Relaxed crystal structures

Ag2PdCl4 (P21/c), relaxed in r2SCAN+rVV10:
{"group": "P2_1/c", "cell": {"a": 3.89, "b": 11.879, "c": 7.1, "beta": 113.17}, "sites": [["Ag", "4e", 0.7746, 0.1446, 0.4593], ["Pd", "2a", 0, 0, 0], ["Cl", "4e", 0.5004, 0.0747, 0.7242], ["Cl", "4e", 0.0489, 0.1674, 0.1774]]}

Cu2PdCl4 (P21/c), relaxed in r2SCAN+rVV10:
{"group": "P2_1/n", "cell": {"a": 5.098, "b": 4.993, "c": 11.643, "beta": 100}, "sites": [["Cu", "4e", -0.0354, 0.5999, 0.2524], ["Pd", "2a", 0, 0, 0], ["Cl", "4e", 0.1824, 0.3191, 0.1398], ["Cl", "4e", 0.6985, 0.8409, 0.1163]]}

Ag2AuCl4 (Cmmm), relaxed in r2SCAN+rVV10:
{"group": "Cmmm", "cell": {"a": 8.111, "b": 10.926, "c": 7.153}, "sites": [["Ag", "8m", 0.25, 0.25, 0.2305], ["Au", "2a", 0, 0, 0], ["Au", "2c", 0.5, 0, 0.5], ["Cl", "4i", 0, 0.2929, 0], ["Cl", "4j", 0, 0.2882, 0.5], ["Cl", "8o", 0.2002, 0, 0.2372]]}

Ag2AuCl4 (P-1), relaxed in r2SCAN+rVV10:
{"group": "P-1", "cell": {"a": 7.871, "b": 6.316, "c": 6.801, "alpha": 96.06, "beta": 88.84, "gamma": 77.75}, "sites": [["Ag", "2i", 0.2324, 0.0508, 0.5047], ["Ag", "2i", 0.8516, 0.5322, 0.7388], ["Au", "1a", 0, 0, 0], ["Au", "1d", 0.5, 0, 0], ["Cl", "2i", 0.2828, 0.7832, 0.1044], ["Cl", "2i", 0.1482, 0.264, 0.8826], ["Cl", "2i", 0.9095, 0.2692, 0.4091], ["Cl", "2i", 0.4617, 0.2103, 0.3214]]}

Cu2PdCl4 (P21/c), relaxed in r2SCAN+rVV10:
{"group": "P2_1/c", "cell": {"a": 3.742, "b": 12.347, "c": 6.111, "beta": 97.77}, "sites": [["Cu", "4e", 0.7507, 0.1739, 0.4835], ["Pd", "2a", 0, 0, 0], ["Cl", "4e", 0.6941, 0.1538, 0.8412], ["Cl", "4e", 0.201, 0.0969, 0.3252]]}

Cu2PdCl4 (C2/m), relaxed in r2SCAN+rVV10:
{"group": "C2/m", "cell": {"a": 7.523, "b": 10.305, "c": 3.833, "beta": 105.01}, "sites": [["Cu", "4h", 0, 0.3445, 0.5], ["Pd", "2a", 0, 0, 0], ["Cl", "4i", 0.2735, 0, 0.4654], ["Cl", "4g", 0, 0.2284, 0]]}

Cu2PdCl4 (P4/mcc), relaxed in r2SCAN+rVV10:
{"group": "P4/mcc", "cell": {"a": 6.741, "c": 6.353}, "sites": [["Cu", "4f", 0, 0.5, 0.25], ["Pd", "2b", 0, 0, 0], ["Cl", "8m", 0.3105, 0.1637, 0]]}
